Relaxed structures from a DFT study of an adlayer of Al(CH3) on Al-terminated RuAl(100)

They can include metastable forms and reference structures, such as a clean host or a free molecule. Learned potentials proposed many of the starting structures, and made any amorphous part.

A slab (Al58C10H30Ru36), relaxed in rev-vdW-DF2 with the first 48 atoms held:
134
Lattice="10.7907 0 0 -4.1503 9.9606 0 0 0 27.5" pbc="T T F"
Al 0 0 6
Al 4.15 0.83 6
Al 8.3 1.66 6
Al 1.66 2.49 6
Al 5.81 3.32 6
Al -0.83 4.15 6
Al 3.32 4.98 6
Al 7.471 5.81 6
Al 0.83 6.64 6
Al 4.98 7.471 6
Al -1.66 8.3 6
Al 2.49 9.131 6
Ru 2.075 0.415 7.496
Ru 6.225 1.245 7.496
Ru -0.415 2.075 7.496
Ru 3.735 2.905 7.496
Ru 7.886 3.735 7.496
Ru 1.245 4.565 7.496
Ru 5.395 5.395 7.496
Ru -1.245 6.225 7.496
Ru 2.905 7.056 7.496
Ru 7.055 7.886 7.496
Ru 0.415 8.716 7.496
Ru 4.565 9.546 7.496
Al 0 0 8.993
Al 4.15 0.83 8.993
Al 8.3 1.66 8.993
Al 1.66 2.49 8.993
Al 5.81 3.32 8.993
Al -0.83 4.15 8.993
Al 3.32 4.98 8.993
Al 7.471 5.81 8.993
Al 0.83 6.64 8.993
Al 4.98 7.471 8.993
Al -1.66 8.3 8.993
Al 2.49 9.131 8.993
Ru 2.075 0.415 10.489
Ru 6.225 1.245 10.489
Ru -0.415 2.075 10.489
Ru 3.735 2.905 10.489
Ru 7.886 3.735 10.489
Ru 1.245 4.565 10.489
Ru 5.395 5.395 10.489
Ru -1.245 6.225 10.489
Ru 2.905 7.056 10.489
Ru 7.055 7.886 10.489
Ru 0.415 8.716 10.489
Ru 4.565 9.546 10.489
Al 4.138 0.835 11.992
Al 8.304 1.646 11.963
Al 1.684 2.471 11.971
Al 5.811 3.317 11.969
Al -0.853 4.172 11.972
Al 3.314 4.99 11.959
Al 7.486 5.807 11.993
Al 0.803 6.652 11.981
Al 4.974 7.478 11.975
Al -1.661 8.299 11.985
Al 2.499 9.127 11.976
Al -4.127 9.948 11.981
Ru -0.397 2.068 13.426
Ru 1.227 4.574 13.431
Ru 6.25 1.248 13.481
Ru 3.738 2.945 13.5
Ru 7.882 3.699 13.499
Ru 5.37 5.389 13.469
Ru 2.894 7.049 13.501
Ru 7.044 7.882 13.489
Ru 0.425 8.718 13.486
Ru 4.578 9.548 13.518
Ru 2.095 0.452 13.637
Ru -1.264 6.19 13.652
Al -1.661 8.305 14.763
Al 10.757 0.013 14.892
Al 4.239 0.872 14.877
Al 8.341 1.659 14.903
Al 1.633 2.621 14.886
Al 5.81 3.324 14.896
Al -0.802 4.016 14.89
Al 3.285 4.989 14.903
Al 7.372 5.769 14.88
Al 0.874 6.634 14.895
Al 4.982 7.455 14.877
Al 2.481 9.13 14.879
Al 2.079 0.603 16.497
Al -1.251 6.04 16.489
Al 2.965 7.08 16.706
Al 4.494 9.525 16.678
Al 6.227 1.171 16.771
Al 3.785 2.904 16.758
Al 7.834 3.74 16.762
Al 5.397 5.478 16.79
Al -0.322 1.914 16.869
Al 1.152 4.729 16.866
H -2.699 7.483 18.041
H -0.617 9.117 18.04
C -1.876 6.779 18.216
C -1.437 9.823 18.22
H 1.248 7.594 18.541
H 6.251 9.007 18.475
C 5.168 9.183 18.527
C 2.329 7.4 18.574
C 6.032 0.749 18.713
C 3.734 3.293 18.725
C 7.881 3.343 18.728
C 5.594 5.876 18.737
H 3.117 0.7 18.801
C 0.162 1.841 18.819
C 0.665 4.796 18.814
H -2.271 5.941 18.801
H 6.261 6.738 18.847
H -1.095 7.272 18.805
H -2.214 9.334 18.815
H 1.235 9.83 18.808
H 8.279 2.337 18.902
H 3.354 4.304 18.904
H 4.706 8.287 18.945
H 1.098 2.388 18.966
H -0.272 4.25 18.958
H 2.811 8.28 19.005
H 0.344 0.799 19.088
H 6.87 3.362 19.149
H 0.483 5.839 19.083
H 9.132 0.059 19.212
H 7.005 0.51 19.162
H 4.743 3.252 19.15
H 4.625 6.129 19.187
H 2.508 6.547 19.241
H 5.587 1.563 19.292
H 3.102 2.588 19.282
H 8.499 4.055 19.293
H 6.018 5.043 19.306
H -0.582 2.248 19.515
H 1.408 4.389 19.51

A slab (Al58C10H30Ru36), relaxed in rev-vdW-DF2 with the first 48 atoms held:
134
Lattice="10.7907 0 0 -4.1503 9.9606 0 0 0 27.5" pbc="T T F"
Al 0 0 6
Al 4.15 0.83 6
Al 8.3 1.66 6
Al 1.66 2.49 6
Al 5.81 3.32 6
Al -0.83 4.15 6
Al 3.32 4.98 6
Al 7.471 5.81 6
Al 0.83 6.64 6
Al 4.98 7.471 6
Al -1.66 8.3 6
Al 2.49 9.131 6
Ru 2.075 0.415 7.496
Ru 6.225 1.245 7.496
Ru -0.415 2.075 7.496
Ru 3.735 2.905 7.496
Ru 7.886 3.735 7.496
Ru 1.245 4.565 7.496
Ru 5.395 5.395 7.496
Ru -1.245 6.225 7.496
Ru 2.905 7.056 7.496
Ru 7.055 7.886 7.496
Ru 0.415 8.716 7.496
Ru 4.565 9.546 7.496
Al 0 0 8.993
Al 4.15 0.83 8.993
Al 8.3 1.66 8.993
Al 1.66 2.49 8.993
Al 5.81 3.32 8.993
Al -0.83 4.15 8.993
Al 3.32 4.98 8.993
Al 7.471 5.81 8.993
Al 0.83 6.64 8.993
Al 4.98 7.471 8.993
Al -1.66 8.3 8.993
Al 2.49 9.131 8.993
Ru 2.075 0.415 10.489
Ru 6.225 1.245 10.489
Ru -0.415 2.075 10.489
Ru 3.735 2.905 10.489
Ru 7.886 3.735 10.489
Ru 1.245 4.565 10.489
Ru 5.395 5.395 10.489
Ru -1.245 6.225 10.489
Ru 2.905 7.056 10.489
Ru 7.055 7.886 10.489
Ru 0.415 8.716 10.489
Ru 4.565 9.546 10.489
Al 4.162 0.873 11.973
Al 8.298 1.609 11.969
Al 1.688 2.52 12.003
Al 5.765 3.302 11.973
Al -0.784 4.173 11.969
Al 3.297 4.944 12.001
Al 7.47 5.86 11.973
Al 0.81 6.597 11.969
Al 5.004 7.506 12.001
Al -1.696 8.274 11.973
Al 2.523 9.165 11.969
Al 6.623 9.923 12.003
Ru 7.891 3.731 13.331
Ru 2.104 0.395 13.425
Ru -0.419 2.078 13.443
Ru 2.875 7.075 13.399
Ru 0.418 8.714 13.403
Ru 6.221 1.247 13.525
Ru 5.4 5.393 13.452
Ru -1.248 6.231 13.525
Ru 4.565 9.574 13.648
Ru 3.761 2.923 13.66
Ru 1.219 4.554 13.65
Ru 7.048 7.855 13.661
Al 0.085 0.091 14.895
Al 4.139 0.742 14.89
Al 8.315 1.782 14.887
Al 1.611 2.375 14.893
Al 5.934 3.385 14.895
Al -0.938 4.092 14.884
Al 3.357 5.108 14.891
Al 7.459 5.671 14.895
Al 0.851 6.724 14.887
Al 4.875 7.388 14.891
Al -1.584 8.346 14.891
Al 2.422 9.08 14.888
Al 3.667 2.854 16.525
Al 1.279 4.627 16.549
Al 7.074 7.968 16.524
Al 4.521 9.489 16.556
Al 6.292 1.319 16.677
Al -1.286 6.137 16.676
Al 2.051 0.429 16.877
Al 7.954 3.691 16.91
Al 2.996 6.99 16.911
Al 0.45 8.697 16.858
H -0.044 3.219 18.234
H 9.369 1.27 18.311
C 4.077 3.69 18.29
C 0.861 3.833 18.336
H 5.082 4.138 18.265
H 6.441 6.159 18.258
C 6.459 7.259 18.286
C 9.219 0.184 18.364
H 3.356 4.481 18.488
H 5.447 7.611 18.482
C -1.449 6.435 18.647
C 5.97 1.368 18.65
H 1.672 3.186 18.681
H 6.011 9.687 18.677
C 0.66 8.564 18.832
C 1.915 0.519 18.87
H 4.96 1.024 18.888
C 8.136 3.581 18.904
C 3.195 6.847 18.901
H -1.527 7.502 18.873
H 6.073 2.391 19.007
H -2.349 5.944 19.013
H 1.026 1.108 19.133
H 4.025 2.97 19.116
H 0.685 4.594 19.108
H 4.088 6.256 19.131
H 0.643 7.518 19.137
H 7.097 7.588 19.115
H 1.62 8.986 19.129
H 4.316 9.93 19.135
H 6.69 0.746 19.193
H 9.086 4.009 19.236
H -0.593 6.023 19.191
H 2.79 1.008 19.326
H 8.1 2.545 19.25
H -2.344 9.484 19.326
H 7.324 4.131 19.407
H 2.331 6.348 19.364
H 3.308 7.831 19.377
H -0.135 9.096 19.369

A slab (Al58C10H30Ru36), relaxed in rev-vdW-DF2 with the first 48 atoms held:
134
Lattice="10.7907 0 0 -4.1503 9.9606 0 0 0 27.5" pbc="T T F"
Al 0 0 6
Al 4.15 0.83 6
Al 8.3 1.66 6
Al 1.66 2.49 6
Al 5.81 3.32 6
Al -0.83 4.15 6
Al 3.32 4.98 6
Al 7.471 5.81 6
Al 0.83 6.64 6
Al 4.98 7.471 6
Al -1.66 8.3 6
Al 2.49 9.131 6
Ru 2.075 0.415 7.496
Ru 6.225 1.245 7.496
Ru -0.415 2.075 7.496
Ru 3.735 2.905 7.496
Ru 7.886 3.735 7.496
Ru 1.245 4.565 7.496
Ru 5.395 5.395 7.496
Ru -1.245 6.225 7.496
Ru 2.905 7.056 7.496
Ru 7.055 7.886 7.496
Ru 0.415 8.716 7.496
Ru 4.565 9.546 7.496
Al 0 0 8.993
Al 4.15 0.83 8.993
Al 8.3 1.66 8.993
Al 1.66 2.49 8.993
Al 5.81 3.32 8.993
Al -0.83 4.15 8.993
Al 3.32 4.98 8.993
Al 7.471 5.81 8.993
Al 0.83 6.64 8.993
Al 4.98 7.471 8.993
Al -1.66 8.3 8.993
Al 2.49 9.131 8.993
Ru 2.075 0.415 10.489
Ru 6.225 1.245 10.489
Ru -0.415 2.075 10.489
Ru 3.735 2.905 10.489
Ru 7.886 3.735 10.489
Ru 1.245 4.565 10.489
Ru 5.395 5.395 10.489
Ru -1.245 6.225 10.489
Ru 2.905 7.056 10.489
Ru 7.055 7.886 10.489
Ru 0.415 8.716 10.489
Ru 4.565 9.546 10.489
Al 4.131 0.835 11.997
Al 8.3 1.655 11.957
Al 1.679 2.473 11.976
Al 5.81 3.32 11.976
Al -0.849 4.168 11.976
Al 3.32 4.986 11.957
Al 7.489 5.805 11.997
Al 0.801 6.655 11.98
Al 4.984 7.473 11.968
Al -1.66 8.3 11.99
Al 2.487 9.127 11.968
Al -4.122 9.946 11.981
Ru -0.403 2.055 13.435
Ru 1.233 4.586 13.435
Ru 6.245 1.239 13.487
Ru 3.734 2.95 13.5
Ru 7.886 3.691 13.5
Ru 5.376 5.402 13.487
Ru 2.906 7.051 13.469
Ru 7.041 7.88 13.494
Ru 0.429 8.721 13.494
Ru 4.564 9.551 13.47
Ru 2.076 0.448 13.662
Ru -1.246 6.192 13.662
Al -1.66 8.301 14.769
Al 4.229 0.879 14.87
Al 8.334 1.634 14.905
Al 1.63 2.63 14.883
Al 5.811 3.32 14.887
Al -0.8 4.01 14.883
Al 3.287 5.007 14.905
Al 7.392 5.762 14.87
Al 0.91 6.658 14.916
Al 4.965 7.497 14.891
Al 2.505 9.105 14.891
Al 6.56 9.943 14.916
Al 2.078 0.608 16.478
Al -1.248 6.033 16.478
Al 6.207 1.185 16.746
Al 5.413 5.455 16.745
Al -0.336 1.923 16.843
Al 3.771 2.923 16.753
Al 7.85 3.717 16.754
Al 1.165 4.718 16.843
Al 2.98 7.075 16.783
Al 4.49 9.526 16.783
C -1.762 6.771 18.235
H -2.675 7.37 18.153
H -0.645 9.23 18.152
C -1.558 9.83 18.234
C 5.869 0.662 18.642
C 5.752 5.979 18.641
C 3.795 3.265 18.732
C 7.826 3.376 18.732
H 5.833 7.074 18.663
H -0.97 7.362 18.704
H -2.35 9.239 18.703
H 1.638 9.528 18.663
C 0.187 1.86 18.78
C 0.643 4.78 18.78
C 2.708 7.021 18.761
C 4.763 9.58 18.761
H 2.804 0.722 18.887
H 1.15 2.364 18.901
H -0.319 4.276 18.902
H -1.973 5.918 18.888
H 4.93 1.077 19.014
H 8.217 2.377 18.951
H 3.404 4.263 18.95
H 6.691 5.564 19.014
H 9.001 0.647 19.121
H 0.32 0.809 19.051
H 4.821 3.221 19.117
H 6.8 3.42 19.118
H 0.51 5.831 19.051
H 2.62 5.994 19.121
H 1.797 7.559 19.064
H 5.673 9.042 19.064
H 6.675 0.964 19.318
H 3.192 2.542 19.299
H 8.429 4.099 19.299
H 4.945 5.677 19.318
H 3.565 7.46 19.272
H 3.905 9.142 19.272
H -0.524 2.31 19.483
H 1.355 4.33 19.483

A slab (Al60C12H36Ru36), relaxed in rev-vdW-DF2 with the first 48 atoms held:
144
Lattice="10.7907 0 0 -4.1503 9.9606 0 0 0 27.5" pbc="T T F"
Al 0 0 6
Al 4.15 0.83 6
Al 8.3 1.66 6
Al 1.66 2.49 6
Al 5.81 3.32 6
Al -0.83 4.15 6
Al 3.32 4.98 6
Al 7.471 5.81 6
Al 0.83 6.64 6
Al 4.98 7.471 6
Al -1.66 8.3 6
Al 2.49 9.131 6
Ru 2.075 0.415 7.496
Ru 6.225 1.245 7.496
Ru -0.415 2.075 7.496
Ru 3.735 2.905 7.496
Ru 7.886 3.735 7.496
Ru 1.245 4.565 7.496
Ru 5.395 5.395 7.496
Ru -1.245 6.225 7.496
Ru 2.905 7.056 7.496
Ru 7.055 7.886 7.496
Ru 0.415 8.716 7.496
Ru 4.565 9.546 7.496
Al 0 0 8.993
Al 4.15 0.83 8.993
Al 8.3 1.66 8.993
Al 1.66 2.49 8.993
Al 5.81 3.32 8.993
Al -0.83 4.15 8.993
Al 3.32 4.98 8.993
Al 7.471 5.81 8.993
Al 0.83 6.64 8.993
Al 4.98 7.471 8.993
Al -1.66 8.3 8.993
Al 2.49 9.131 8.993
Ru 2.075 0.415 10.489
Ru 6.225 1.245 10.489
Ru -0.415 2.075 10.489
Ru 3.735 2.905 10.489
Ru 7.886 3.735 10.489
Ru 1.245 4.565 10.489
Ru 5.395 5.395 10.489
Ru -1.245 6.225 10.489
Ru 2.905 7.056 10.489
Ru 7.055 7.886 10.489
Ru 0.415 8.716 10.489
Ru 4.565 9.546 10.489
Al 7.473 5.819 11.936
Al 10.785 0 11.979
Al 4.136 0.851 11.96
Al 8.304 1.638 11.967
Al 1.658 2.504 11.998
Al 5.775 3.313 11.957
Al -0.788 4.153 11.98
Al 3.297 4.975 12.005
Al 0.849 6.612 11.995
Al 4.961 7.492 11.983
Al -1.662 8.302 11.956
Al 2.519 9.124 11.981
Ru 7.877 3.764 13.401
Ru 7.062 7.861 13.44
Ru 0.41 8.72 13.441
Ru 2.11 0.401 13.527
Ru 6.198 1.263 13.455
Ru -0.426 2.065 13.481
Ru 5.415 5.376 13.463
Ru -1.26 6.22 13.484
Ru 3.702 2.895 13.574
Ru 2.931 7.067 13.557
Ru 4.567 9.575 13.628
Ru 1.249 4.571 13.66
Al 8.247 1.772 14.824
Al 5.857 3.323 14.838
Al -4.077 9.917 14.836
Al 4.199 0.791 14.887
Al 1.56 2.414 14.92
Al -0.904 4.115 14.868
Al 3.411 5.014 14.908
Al 7.462 5.804 14.888
Al 0.802 6.722 14.871
Al 5.069 7.411 14.869
Al -1.665 8.244 14.851
Al 2.402 9.171 14.857
Al 4.506 9.534 16.401
Al 3.701 2.886 16.538
Al 1.221 4.598 16.502
Al 2.113 0.285 16.61
Al -1.266 6.164 16.689
Al 3.041 7.14 16.681
Al 6.283 1.311 16.764
Al 7.993 3.686 16.788
Al 5.541 5.211 16.835
Al 0.413 8.64 16.798
Al 6.922 7.937 16.864
H 9.685 1.65 17.395
C 9.518 0.658 17.834
H 10.485 0.251 18.12
Al 1.622 2.43 18.357
H 1.132 5.943 18.383
C 1.133 4.854 18.514
H -1.71 9.244 18.488
H -1.098 3.31 18.603
C -1.612 6.519 18.633
C 3.42 7.243 18.648
C 2.163 0.323 18.71
H 8.915 0.771 18.743
H 4.47 2.469 18.676
C 8.613 3.473 18.679
H 3.742 4.091 18.744
C 6.228 1.177 18.777
C 3.532 3.023 18.78
C 5.848 4.873 18.809
H 4.391 6.785 18.817
C 0.688 8.459 18.784
H 8.169 6.188 18.869
H -1.566 7.578 18.885
C 6.551 7.994 18.864
H 3.526 8.3 18.935
H 5.932 3.797 18.966
H 0.175 4.596 18.956
H 1.686 8.794 19.047
H 7.003 0.473 19.113
H 6.796 5.298 19.131
H 0.605 7.413 19.089
H 5.672 8.611 19.063
H 5.273 0.8 19.152
H 8.203 2.59 19.17
H 1.932 4.669 19.238
H 3.011 0.696 19.299
H 6.429 2.131 19.273
H 8.443 4.329 19.332
H -0.925 6.003 19.31
H 2.694 6.783 19.325
H 6.343 7.01 19.277
H 1.285 0.227 19.35
H -3.403 8.39 19.445
H -0.017 9.018 19.405
H 5.074 5.246 19.491
H 3.266 2.817 19.838
H -0.197 1.626 20.108
C 0.631 2.346 20.105
H 0.25 3.294 20.502
H 1.385 1.97 20.823

A slab (Al60C12H36Ru36), relaxed in rev-vdW-DF2 with the first 48 atoms held:
144
Lattice="10.7907 0 0 -4.1503 9.9606 0 0 0 27.5" pbc="T T F"
Al 0 0 6
Al 4.15 0.83 6
Al 8.3 1.66 6
Al 1.66 2.49 6
Al 5.81 3.32 6
Al -0.83 4.15 6
Al 3.32 4.98 6
Al 7.471 5.81 6
Al 0.83 6.64 6
Al 4.98 7.471 6
Al -1.66 8.3 6
Al 2.49 9.131 6
Ru 2.075 0.415 7.496
Ru 6.225 1.245 7.496
Ru -0.415 2.075 7.496
Ru 3.735 2.905 7.496
Ru 7.886 3.735 7.496
Ru 1.245 4.565 7.496
Ru 5.395 5.395 7.496
Ru -1.245 6.225 7.496
Ru 2.905 7.056 7.496
Ru 7.055 7.886 7.496
Ru 0.415 8.716 7.496
Ru 4.565 9.546 7.496
Al 0 0 8.993
Al 4.15 0.83 8.993
Al 8.3 1.66 8.993
Al 1.66 2.49 8.993
Al 5.81 3.32 8.993
Al -0.83 4.15 8.993
Al 3.32 4.98 8.993
Al 7.471 5.81 8.993
Al 0.83 6.64 8.993
Al 4.98 7.471 8.993
Al -1.66 8.3 8.993
Al 2.49 9.131 8.993
Ru 2.075 0.415 10.489
Ru 6.225 1.245 10.489
Ru -0.415 2.075 10.489
Ru 3.735 2.905 10.489
Ru 7.886 3.735 10.489
Ru 1.245 4.565 10.489
Ru 5.395 5.395 10.489
Ru -1.245 6.225 10.489
Ru 2.905 7.056 10.489
Ru 7.055 7.886 10.489
Ru 0.415 8.716 10.489
Ru 4.565 9.546 10.489
Al 1.669 2.472 11.934
Al 10.776 0.004 11.957
Al 4.148 0.814 11.969
Al 8.312 1.697 11.982
Al 5.828 3.36 12.018
Al -0.868 4.136 11.973
Al 3.388 5 11.985
Al 7.423 5.792 12.018
Al 0.834 6.671 11.966
Al 4.983 7.43 12.004
Al -1.654 8.304 11.974
Al 2.467 9.098 11.979
Ru 2.046 0.426 13.436
Ru 6.213 1.218 13.437
Ru 1.275 4.54 13.356
Ru 4.559 9.543 13.449
Ru -0.353 2.099 13.514
Ru 3.713 2.911 13.476
Ru -1.255 6.231 13.459
Ru 2.899 7.023 13.527
Ru 7.047 7.92 13.509
Ru 0.382 8.698 13.604
Ru 7.903 3.747 13.653
Ru 5.387 5.4 13.825
Al 4.083 0.861 14.82
Al 8.348 1.59 14.783
Al 0.817 6.542 14.803
Al 0.014 0.046 14.893
Al 5.738 3.164 14.886
Al -0.664 4.219 14.868
Al 7.585 5.916 14.914
Al 4.944 7.616 14.915
Al -1.719 8.322 14.901
Al 2.499 9.14 14.864
Al 1.707 2.473 14.959
Al 3.187 4.907 14.959
Al 7.859 3.606 16.337
Al 5.501 5.638 16.508
Al 0.464 8.678 16.589
Al 4.563 9.664 16.708
H 6.022 1.505 16.837
Al -0.521 2.211 16.805
Al 2.699 6.983 16.777
C 5.945 2.597 16.944
Al 2.422 0.282 16.953
Al 6.968 8.176 16.954
H 4.888 2.837 17.163
Al 1.925 3.982 17.214
Al -0.158 5.873 17.205
Al 8.046 5.76 17.803
H 6.443 2.836 17.898
C 7.829 0.131 18.436
H 4.251 4.589 18.36
C 5.206 5.107 18.395
H 2.66 9.69 18.386
H 7.753 1.218 18.534
H 1.269 1.056 18.778
C -0.714 2.229 18.82
C 2.86 7.141 18.772
H 5.922 4.422 18.852
C 6.528 8.343 18.936
C 2.149 0.444 19.029
H 9.116 2.73 19.02
H 3.429 2.791 18.965
C 2.578 3.481 19.044
H 3.76 7.7 19.04
H 5.091 5.969 19.054
H 5.631 7.75 19.146
C 0.178 5.525 19.168
H 1.994 7.68 19.178
H 6.32 9.377 19.228
Al 0.061 9.753 19.207
H 10.018 1.237 19.282
H 0.056 2.805 19.338
H 2.911 6.168 19.265
H 4.173 9.698 19.333
H 5.555 2.144 19.469
H -0.486 4.737 19.533
H 1.192 5.314 19.5
H -2.389 9.508 19.51
H 1.792 2.987 19.625
H -0.124 6.471 19.626
H 7.324 7.958 19.586
H 2.917 4.326 19.656
H 2.622 1.086 19.792
C 7.89 5.514 19.79
C 5.24 1.27 20.046
H 8.013 4.444 20.032
H 6.92 5.836 20.183
H -2.116 6.056 20.332
H 6.137 0.828 20.506
H -1.134 7.836 20.644
C -0.277 8.517 20.724
H 4.604 1.635 20.873
H 0.599 7.939 21.052
H -0.512 9.227 21.539

A slab (Al60C12H36Ru36), relaxed in rev-vdW-DF2 with the first 48 atoms held:
144
Lattice="10.7907 0 0 -4.1503 9.9606 0 0 0 27.5" pbc="T T F"
Al 0 0 6
Al 4.15 0.83 6
Al 8.3 1.66 6
Al 1.66 2.49 6
Al 5.81 3.32 6
Al -0.83 4.15 6
Al 3.32 4.98 6
Al 7.471 5.81 6
Al 0.83 6.64 6
Al 4.98 7.471 6
Al -1.66 8.3 6
Al 2.49 9.131 6
Ru 2.075 0.415 7.496
Ru 6.225 1.245 7.496
Ru -0.415 2.075 7.496
Ru 3.735 2.905 7.496
Ru 7.886 3.735 7.496
Ru 1.245 4.565 7.496
Ru 5.395 5.395 7.496
Ru -1.245 6.225 7.496
Ru 2.905 7.056 7.496
Ru 7.055 7.886 7.496
Ru 0.415 8.716 7.496
Ru 4.565 9.546 7.496
Al 0 0 8.993
Al 4.15 0.83 8.993
Al 8.3 1.66 8.993
Al 1.66 2.49 8.993
Al 5.81 3.32 8.993
Al -0.83 4.15 8.993
Al 3.32 4.98 8.993
Al 7.471 5.81 8.993
Al 0.83 6.64 8.993
Al 4.98 7.471 8.993
Al -1.66 8.3 8.993
Al 2.49 9.131 8.993
Ru 2.075 0.415 10.489
Ru 6.225 1.245 10.489
Ru -0.415 2.075 10.489
Ru 3.735 2.905 10.489
Ru 7.886 3.735 10.489
Ru 1.245 4.565 10.489
Ru 5.395 5.395 10.489
Ru -1.245 6.225 10.489
Ru 2.905 7.056 10.489
Ru 7.055 7.886 10.489
Ru 0.415 8.716 10.489
Ru 4.565 9.546 10.489
Al 4.983 7.479 11.935
Al -0.001 0.002 11.955
Al 4.18 0.823 11.981
Al 8.295 1.661 11.979
Al 1.645 2.511 11.96
Al 5.814 3.299 11.967
Al -0.832 4.165 11.999
Al 3.284 4.974 11.957
Al 7.513 5.812 11.98
Al 0.806 6.635 12.005
Al -1.64 8.272 11.995
Al 2.47 9.151 11.983
Ru 2.07 0.42 13.44
Ru 5.386 5.425 13.402
Ru 4.573 9.52 13.437
Ru -0.38 2.061 13.529
Ru 3.708 2.923 13.453
Ru 7.875 3.725 13.483
Ru 2.925 7.036 13.464
Ru 7.041 7.879 13.481
Ru 6.227 1.276 13.627
Ru 1.212 4.555 13.576
Ru 0.441 8.728 13.56
Ru -1.24 6.231 13.664
Al 8.374 1.614 14.834
Al 5.756 3.433 14.823
Al 3.366 4.982 14.838
Al 6.635 9.901 14.849
Al 4.062 0.873 14.856
Al 1.71 2.451 14.887
Al -0.931 4.073 14.924
Al 7.395 5.776 14.869
Al 0.921 6.673 14.909
Al 4.972 7.466 14.888
Al -1.691 8.384 14.871
Al 2.582 9.072 14.869
Al 6.168 1.237 16.399
Al 1.212 4.544 16.54
Al -1.271 6.261 16.504
Al -0.374 1.936 16.605
Al 7.034 7.824 16.694
Al 0.548 8.804 16.676
Al 2.073 0.341 16.799
Al 3.793 2.97 16.768
Al 5.494 5.349 16.784
Al 3.046 6.875 16.833
Al 4.43 9.596 16.869
H 7.179 3.322 17.404
C 7.031 2.322 17.831
H 8.006 1.924 18.099
Al -0.87 4.074 18.347
H -1.354 7.625 18.39
H -0.055 0.941 18.485
C -1.34 6.536 18.511
H 7.203 5.024 18.599
C 6.688 8.17 18.639
C 0.934 8.925 18.64
C -0.338 1.978 18.712
H 6.439 2.413 18.749
H 1.976 4.107 18.684
C 6.118 5.139 18.674
H 1.259 5.735 18.738
C 2.346 0.168 18.786
C 3.749 2.842 18.783
C 1.041 4.669 18.775
C 3.343 6.54 18.808
H 1.905 8.467 18.81
H 5.193 0.023 18.917
H 5.675 7.848 18.87
H 6.746 9.227 18.898
C 4.067 9.658 18.871
H 3.345 0.5 19.046
H 3.434 5.464 18.967
H -2.287 6.266 18.97
H 7.358 0.34 19.076
H 4.527 2.141 19.116
H 5.745 4.231 19.149
H 4.287 6.971 19.135
H -1.895 9.087 19.1
H 2.797 2.466 19.166
H -0.526 6.345 19.216
H 9.571 1.875 19.346
H 0.505 2.349 19.309
H 3.953 3.8 19.271
H 5.908 5.976 19.34
H 7.368 7.641 19.312
H 0.211 8.471 19.324
H 3.826 8.679 19.276
H 1.644 0.736 19.403
H 9.066 0.061 19.453
H 2.563 6.909 19.485
H 0.76 4.472 19.83
H 8.091 3.3 20.096
C 8.927 4.011 20.094
H 8.556 4.964 20.489
H -1.116 3.628 20.814
